Relaxed surfaces of Pt12AlSn11Te12 (P1)

Miller indices refer to the conventional cell with roughly a = 9.2 Å, b = 9.2 Å, c = 11.3 Å, alpha = 89.7°, beta = 90.2°, gamma = 120.2°. A slab's termination, or an adsorbate's site, needn't be the most stable one. Unless it was free, the lattice is the bulk crystal's, which may come from another functional.

A (-111) slab (2 Al, 24 Pt, 22 Sn and 24 Te atoms), relaxed in RPBE with the first 36 atoms held:
72
Lattice="9.3412 0 0 4.6506 14.0472 0 0 0 25.9051" pbc="T T F"
Sn 2.336 1.109 10.432
Sn 5.795 2.317 10.439
Sn 6.976 5.818 10.419
Sn 10.469 7.013 10.407
Sn 11.683 10.43 10.396
Sn 5.777 11.666 10.437
Pt 4.663 9.303 11.187
Pt 4.69 4.645 11.29
Pt 9.324 4.696 11.266
Pt 9.35 9.338 11.277
Pt 4.673 14.008 11.287
Pt 9.322 14.043 11.282
Te 8.183 2.321 12.105
Te 2.336 3.486 12.116
Te 3.508 7 12.079
Te 6.996 8.178 12.109
Te 8.174 11.696 12.126
Te 11.659 12.826 12.113
Te 5.842 4.655 13.82
Te 9.343 5.829 13.811
Te 10.507 9.348 13.809
Te 4.667 10.548 13.779
Te 5.817 14.012 13.835
Te 4.678 1.046 13.873
Pt 2.332 2.326 14.634
Pt 7.021 2.307 14.641
Pt 2.36 6.994 14.638
Pt 6.997 7.032 14.648
Pt 7.105 11.72 14.671
Pt 11.561 11.731 14.666
Sn 9.343 3.433 15.49
Sn 3.458 4.653 15.492
Sn 4.668 8.169 15.461
Sn 8.144 9.371 15.493
Al 9.33 12.793 15.492
Sn 12.731 14.01 15.504
Te 4.894 1.464 7.145
Te 6.141 4.9 7.112
Te 1.472 0.209 7.151
Te 9.559 6.197 7.172
Te 10.798 9.563 7.168
Te 4.878 10.716 7.209
Pt 2.566 2.485 8.142
Pt 7.151 2.563 8.137
Pt 11.885 11.831 8.131
Pt 7.122 11.917 8.135
Pt 7.091 7.19 8.154
Pt 2.57 7.292 8.179
Sn 9.537 3.684 8.73
Sn 3.683 4.896 8.744
Sn 9.513 13.011 8.747
Sn 8.323 0.177 8.75
Al 4.863 8.344 8.794
Sn 8.258 9.532 8.764
Sn 2.526 1.227 17.135
Sn 5.966 2.47 17.163
Sn 7.174 5.966 17.177
Sn 10.648 7.156 17.175
Sn 11.812 10.659 17.153
Sn 5.988 11.846 17.156
Pt 4.892 0.031 17.669
Pt 0.13 0.165 17.782
Pt 4.795 4.847 17.796
Pt 9.55 4.767 17.792
Pt 4.857 9.466 17.781
Pt 9.456 9.519 17.807
Te 8.452 2.503 18.78
Te 2.544 3.725 18.77
Te 3.786 7.19 18.784
Te 7.188 8.443 18.799
Te 8.459 11.876 18.755
Te 11.856 13.126 18.764

A (-111) slab (2 Al, 24 Pt, 22 Sn and 24 Te atoms), relaxed in RPBE with the first 36 atoms held:
72
Lattice="9.3412 0 0 4.6506 14.0472 0 0 0 25.9051" pbc="T T F"
Te 1.472 0.209 5.901
Te 4.894 1.464 5.895
Te 6.141 4.9 5.862
Te 9.559 6.197 5.922
Te 10.798 9.563 5.918
Te 4.878 10.716 5.959
Pt 2.566 2.485 6.892
Pt 7.151 2.563 6.887
Pt 7.091 7.19 6.904
Pt 2.57 7.292 6.929
Pt 11.885 11.831 6.881
Pt 7.122 11.917 6.885
Sn 8.323 0.177 7.5
Sn 9.537 3.684 7.48
Sn 3.683 4.896 7.494
Al 4.863 8.344 7.544
Sn 8.258 9.532 7.514
Sn 9.513 13.011 7.497
Sn 11.683 10.43 9.146
Sn 2.336 1.109 9.182
Sn 5.795 2.317 9.189
Sn 6.976 5.818 9.169
Sn 10.469 7.013 9.157
Sn 5.777 11.666 9.187
Pt 4.663 9.303 9.937
Pt 4.69 4.645 10.04
Pt 9.324 4.696 10.016
Pt 9.35 9.338 10.027
Pt 4.673 14.008 10.037
Pt 9.322 14.043 10.032
Te 3.508 7 10.829
Te 8.183 2.321 10.855
Te 2.336 3.486 10.866
Te 6.996 8.178 10.859
Te 8.174 11.696 10.876
Te 11.659 12.826 10.863
Te 5.818 4.649 12.609
Te 9.326 5.814 12.602
Te 10.479 9.335 12.6
Te 4.653 10.542 12.569
Te 5.798 14 12.636
Te 4.663 1.019 12.666
Pt 2.345 2.297 13.408
Pt 6.984 2.321 13.408
Pt 2.325 7.01 13.409
Pt 7.005 7.007 13.424
Pt 7.097 11.738 13.445
Pt 11.568 11.697 13.43
Sn 9.321 3.346 14.213
Sn 3.367 4.641 14.218
Sn 4.646 8.099 14.177
Sn 8.058 9.354 14.222
Al 9.323 12.708 14.234
Sn 12.625 13.99 14.242
Sn 2.507 1.189 15.906
Sn 5.92 2.459 15.928
Sn 7.151 5.926 15.944
Sn 10.6 7.139 15.94
Sn 11.794 10.612 15.913
Sn 5.949 11.829 15.919
Pt 4.878 0.001 16.409
Pt 0.093 0.146 16.512
Pt 9.526 4.73 16.519
Pt 4.752 4.832 16.527
Pt 4.837 9.43 16.507
Pt 9.417 9.502 16.539
Te 8.425 2.48 17.512
Te 2.515 3.705 17.507
Te 3.757 7.171 17.516
Te 7.162 8.42 17.535
Te 8.436 11.857 17.493
Te 11.837 13.098 17.499

A (-111) slab with O added as an adsorbate (2 Al, 1 O, 24 Pt, 22 Sn and 24 Te atoms), relaxed in RPBE with the first 36 atoms held:
73
Lattice="9.3412 0 0 4.6506 14.0472 0 0 0 25.9051" pbc="T T F"
Te 8.452 2.503 5.875
Te 2.544 3.725 5.885
Te 3.786 7.19 5.871
Te 7.188 8.443 5.857
Te 8.459 11.876 5.901
Te 11.856 13.126 5.891
Pt 9.456 9.519 6.848
Pt 0.13 0.165 6.873
Pt 4.795 4.847 6.859
Pt 9.55 4.767 6.863
Pt 4.857 9.466 6.874
Pt 4.892 0.031 6.986
Sn 2.526 1.227 7.52
Sn 5.966 2.47 7.492
Sn 7.174 5.966 7.478
Sn 10.648 7.156 7.48
Sn 11.812 10.659 7.502
Sn 5.988 11.846 7.499
Sn 9.343 3.433 9.166
Sn 3.458 4.653 9.163
Sn 4.668 8.169 9.194
Sn 8.144 9.371 9.162
Al 9.33 12.793 9.163
Sn 12.731 14.01 9.151
Pt 2.332 2.326 10.021
Pt 7.021 2.307 10.014
Pt 2.36 6.994 10.017
Pt 6.997 7.032 10.007
Pt 7.105 11.72 9.984
Pt 11.561 11.731 9.989
Te 4.678 1.046 10.782
Te 5.842 4.655 10.835
Te 9.343 5.829 10.844
Te 10.507 9.348 10.846
Te 5.817 14.012 10.82
Te 4.667 10.548 10.876
Te 8.163 2.306 12.583
Te 2.334 3.463 12.578
Te 3.492 6.984 12.603
Te 6.978 8.174 12.573
Te 8.14 11.69 12.577
Te 11.648 12.801 12.59
Pt 4.672 4.652 13.378
Pt 9.345 4.655 13.394
Pt 9.317 9.366 13.399
Pt 4.642 14.022 13.395
Pt 9.332 14.013 13.399
Pt 4.668 9.277 13.533
Sn 2.322 1.025 14.208
Sn 5.719 2.296 14.196
Sn 6.983 5.729 14.176
Sn 10.362 6.994 14.189
Sn 5.676 11.655 14.224
Sn 11.652 10.337 14.287
Sn 8.273 0.187 15.915
Sn 9.523 3.654 15.94
Sn 3.656 4.871 15.905
Al 4.905 8.186 15.884
Sn 8.192 9.51 15.893
Sn 9.471 12.968 15.924
Pt 7.147 7.078 16.448
Pt 2.47 7.235 16.416
Pt 2.557 2.467 16.499
Pt 7.113 2.556 16.509
Pt 11.856 11.823 16.538
Pt 7.052 11.912 16.527
O 4.852 9.121 17.411
Te 1.435 0.251 17.534
Te 4.876 1.436 17.499
Te 6.121 4.871 17.546
Te 9.565 6.143 17.532
Te 10.731 9.544 17.45
Te 4.818 11.065 17.704

A (-111) slab with O added as an adsorbate (2 Al, 1 O, 24 Pt, 22 Sn and 24 Te atoms), relaxed in RPBE with the first 36 atoms held:
73
Lattice="9.3412 0 0 4.6506 14.0472 0 0 0 25.9051" pbc="T T F"
Te 8.452 2.503 5.875
Te 2.544 3.725 5.885
Te 3.786 7.19 5.871
Te 7.188 8.443 5.857
Te 8.459 11.876 5.901
Te 11.856 13.126 5.891
Pt 9.456 9.519 6.848
Pt 0.13 0.165 6.873
Pt 4.795 4.847 6.859
Pt 9.55 4.767 6.863
Pt 4.857 9.466 6.874
Pt 4.892 0.031 6.986
Sn 2.526 1.227 7.52
Sn 5.966 2.47 7.492
Sn 7.174 5.966 7.478
Sn 10.648 7.156 7.48
Sn 11.812 10.659 7.502
Sn 5.988 11.846 7.499
Sn 9.343 3.433 9.166
Sn 3.458 4.653 9.163
Sn 4.668 8.169 9.194
Sn 8.144 9.371 9.162
Al 9.33 12.793 9.163
Sn 12.731 14.01 9.151
Pt 2.332 2.326 10.021
Pt 7.021 2.307 10.014
Pt 2.36 6.994 10.017
Pt 6.997 7.032 10.007
Pt 7.105 11.72 9.984
Pt 11.561 11.731 9.989
Te 4.678 1.046 10.782
Te 5.842 4.655 10.835
Te 9.343 5.829 10.844
Te 10.507 9.348 10.846
Te 5.817 14.012 10.82
Te 4.667 10.548 10.876
Te 8.165 2.295 12.586
Te 2.321 3.465 12.588
Te 3.478 7.002 12.636
Te 7.022 8.151 12.563
Te 8.189 11.678 12.556
Te 11.656 12.808 12.579
Pt 9.324 4.644 13.421
Pt 4.653 4.664 13.387
Pt 4.731 9.313 13.415
Pt 9.351 9.348 13.416
Pt 4.653 14.012 13.398
Pt 9.344 14.002 13.407
Sn 2.332 1.022 14.212
Sn 5.72 2.291 14.182
Sn 6.967 5.727 14.209
Sn 11.709 10.348 14.22
Sn 5.746 11.66 14.182
Sn 10.325 6.968 14.263
Al 5.212 8.407 15.728
Sn 8.259 0.068 15.924
Sn 3.67 4.847 15.913
Sn 8.281 9.51 15.943
Sn 9.489 12.918 15.933
Sn 9.472 3.58 15.966
O 4.075 7.145 16.151
Pt 2.504 2.38 16.539
Pt 7.079 2.445 16.509
Pt 7.267 7.078 16.48
Pt 11.85 11.684 16.542
Pt 7.069 11.863 16.516
Pt 11.446 7.03 16.673
Te 4.86 10.589 17.444
Te 1.405 0.119 17.543
Te 4.834 1.368 17.531
Te 6.15 4.796 17.471
Te 10.65 9.548 17.646
Te 9.408 5.965 17.79

A (-111) slab (2 Al, 24 Pt, 22 Sn and 24 Te atoms), relaxed in RPBE with the first 36 atoms held:
72
Lattice="9.3412 0 0 4.6506 14.0472 0 0 0 25.9051" pbc="T T F"
Te 8.452 2.503 5.875
Te 2.544 3.725 5.885
Te 3.786 7.19 5.871
Te 7.188 8.443 5.857
Te 8.459 11.876 5.901
Te 11.856 13.126 5.891
Pt 9.456 9.519 6.848
Pt 0.13 0.165 6.873
Pt 4.795 4.847 6.859
Pt 9.55 4.767 6.863
Pt 4.857 9.466 6.874
Pt 4.892 0.031 6.986
Sn 2.526 1.227 7.52
Sn 5.966 2.47 7.492
Sn 7.174 5.966 7.478
Sn 10.648 7.156 7.48
Sn 11.812 10.659 7.502
Sn 5.988 11.846 7.499
Sn 9.343 3.433 9.166
Sn 3.458 4.653 9.163
Sn 4.668 8.169 9.194
Sn 8.144 9.371 9.162
Al 9.33 12.793 9.163
Sn 12.731 14.01 9.151
Pt 2.332 2.326 10.021
Pt 7.021 2.307 10.014
Pt 2.36 6.994 10.017
Pt 6.997 7.032 10.007
Pt 7.105 11.72 9.984
Pt 11.561 11.731 9.989
Te 4.678 1.046 10.782
Te 5.842 4.655 10.835
Te 9.343 5.829 10.844
Te 10.507 9.348 10.846
Te 5.817 14.012 10.82
Te 4.667 10.548 10.876
Te 8.162 2.306 12.587
Te 2.33 3.463 12.586
Te 3.481 6.982 12.605
Te 6.985 8.157 12.583
Te 8.157 11.687 12.57
Te 11.649 12.81 12.583
Pt 4.666 4.658 13.391
Pt 9.345 4.658 13.405
Pt 9.319 9.353 13.403
Pt 4.646 14.024 13.397
Pt 9.339 14.014 13.401
Pt 4.673 9.288 13.462
Sn 2.325 1.017 14.217
Sn 5.714 2.3 14.204
Sn 6.974 5.725 14.215
Sn 10.368 6.991 14.234
Sn 5.694 11.649 14.204
Sn 11.66 10.342 14.253
Sn 8.286 0.162 15.926
Sn 9.529 3.639 15.94
Sn 3.646 4.891 15.927
Al 4.85 8.318 15.856
Sn 8.212 9.523 15.903
Sn 9.5 12.975 15.93
Pt 2.533 7.285 16.449
Pt 2.556 2.454 16.502
Pt 7.123 2.548 16.504
Pt 7.074 7.159 16.476
Pt 11.868 11.799 16.512
Pt 7.089 11.909 16.504
Te 4.86 10.693 17.428
Te 1.455 0.192 17.501
Te 4.88 1.444 17.505
Te 6.124 4.885 17.528
Te 9.54 6.181 17.454
Te 10.77 9.545 17.482

A (-111) slab with CO added as an adsorbate (2 Al, 1 C, 1 O, 24 Pt, 22 Sn and 24 Te atoms), relaxed in RPBE with the first 36 atoms held:
74
Lattice="9.3412 0 0 4.6506 14.0472 0 0 0 25.9051" pbc="T T F"
Te 8.452 2.503 5.875
Te 2.544 3.725 5.885
Te 3.786 7.19 5.871
Te 7.188 8.443 5.857
Te 8.459 11.876 5.901
Te 11.856 13.126 5.891
Pt 9.456 9.519 6.848
Pt 0.13 0.165 6.873
Pt 4.795 4.847 6.859
Pt 9.55 4.767 6.863
Pt 4.857 9.466 6.874
Pt 4.892 0.031 6.986
Sn 2.526 1.227 7.52
Sn 5.966 2.47 7.492
Sn 7.174 5.966 7.478
Sn 10.648 7.156 7.48
Sn 11.812 10.659 7.502
Sn 5.988 11.846 7.499
Sn 9.343 3.433 9.166
Sn 3.458 4.653 9.163
Sn 4.668 8.169 9.194
Sn 8.144 9.371 9.162
Al 9.33 12.793 9.163
Sn 12.731 14.01 9.151
Pt 2.332 2.326 10.021
Pt 7.021 2.307 10.014
Pt 2.36 6.994 10.017
Pt 6.997 7.032 10.007
Pt 7.105 11.72 9.984
Pt 11.561 11.731 9.989
Te 4.678 1.046 10.782
Te 5.842 4.655 10.835
Te 9.343 5.829 10.844
Te 10.507 9.348 10.846
Te 5.817 14.012 10.82
Te 4.667 10.548 10.876
Te 8.186 2.324 12.589
Te 2.329 3.475 12.592
Te 3.475 6.975 12.594
Te 6.989 8.149 12.573
Te 8.157 11.672 12.565
Te 11.641 12.807 12.574
Pt 4.674 4.658 13.386
Pt 9.372 4.708 13.437
Pt 9.325 9.321 13.4
Pt 4.639 14.015 13.383
Pt 9.327 14.005 13.393
Pt 4.666 9.269 13.45
Sn 2.315 1.014 14.208
Sn 5.727 2.286 14.173
Sn 6.989 5.735 14.2
Sn 11.654 10.342 14.22
Sn 5.688 11.638 14.174
Sn 10.479 7.017 14.383
Al 4.839 8.295 15.835
Sn 8.266 0.113 15.907
Sn 3.659 4.783 15.931
Sn 8.163 9.477 15.87
Sn 9.458 12.939 15.916
Sn 9.499 3.635 15.953
Pt 2.515 2.401 16.52
Pt 7.104 2.485 16.488
Pt 7.045 7.114 16.472
Pt 11.828 11.762 16.496
Pt 7.048 11.864 16.489
Pt 2.562 7.173 16.75
Te 4.816 10.65 17.405
Te 1.415 0.141 17.505
Te 4.855 1.39 17.5
Te 6.135 4.798 17.508
Te 10.642 9.572 17.475
Te 9.41 6.063 17.621
C 3.377 7.07 18.487
O 3.785 7.019 19.566

A (-111) slab with CO added as an adsorbate (2 Al, 1 C, 1 O, 24 Pt, 22 Sn and 24 Te atoms), relaxed in RPBE with the first 36 atoms held:
74
Lattice="9.3412 0 0 4.6506 14.0472 0 0 0 25.9051" pbc="T T F"
Te 1.472 0.209 5.901
Te 4.894 1.464 5.895
Te 6.141 4.9 5.862
Te 9.559 6.197 5.922
Te 10.798 9.563 5.918
Te 4.878 10.716 5.959
Pt 2.566 2.485 6.892
Pt 7.151 2.563 6.887
Pt 7.091 7.19 6.904
Pt 2.57 7.292 6.929
Pt 11.885 11.831 6.881
Pt 7.122 11.917 6.885
Sn 8.323 0.177 7.5
Sn 9.537 3.684 7.48
Sn 3.683 4.896 7.494
Al 4.863 8.344 7.544
Sn 8.258 9.532 7.514
Sn 9.513 13.011 7.497
Sn 11.683 10.43 9.146
Sn 2.336 1.109 9.182
Sn 5.795 2.317 9.189
Sn 6.976 5.818 9.169
Sn 10.469 7.013 9.157
Sn 5.777 11.666 9.187
Pt 4.663 9.303 9.937
Pt 4.69 4.645 10.04
Pt 9.324 4.696 10.016
Pt 9.35 9.338 10.027
Pt 4.673 14.008 10.037
Pt 9.322 14.043 10.032
Te 3.508 7 10.829
Te 8.183 2.321 10.855
Te 2.336 3.486 10.866
Te 6.996 8.178 10.859
Te 8.174 11.696 10.876
Te 11.659 12.826 10.863
Te 5.821 4.66 12.6
Te 9.349 5.842 12.599
Te 10.503 9.335 12.603
Te 4.656 10.527 12.565
Te 5.802 14.003 12.626
Te 4.659 1.032 12.654
Pt 2.337 2.307 13.4
Pt 6.982 2.327 13.394
Pt 2.384 7.033 13.433
Pt 6.99 7.016 13.42
Pt 7.09 11.726 13.427
Pt 11.578 11.706 13.425
Sn 9.317 3.368 14.182
Sn 3.383 4.651 14.204
Sn 8.073 9.345 14.197
Al 9.315 12.724 14.207
Sn 12.634 14.004 14.217
Sn 4.68 8.186 14.345
Sn 2.467 1.192 15.89
Sn 5.897 2.441 15.906
Sn 7.13 5.877 15.9
Sn 10.611 7.108 15.938
Sn 11.713 10.661 15.926
Sn 5.948 11.836 15.888
Pt 9.475 14.041 16.393
Pt 0.058 0.13 16.504
Pt 9.505 4.704 16.505
Pt 4.731 4.803 16.526
Pt 9.394 9.468 16.541
Pt 4.748 9.475 16.795
Te 8.397 2.459 17.502
Te 2.485 3.68 17.515
Te 7.209 8.3 17.533
Te 8.404 11.832 17.483
Te 11.772 13.139 17.497
Te 3.668 7.05 17.644
C 4.575 10.248 18.558
O 4.49 10.641 19.64
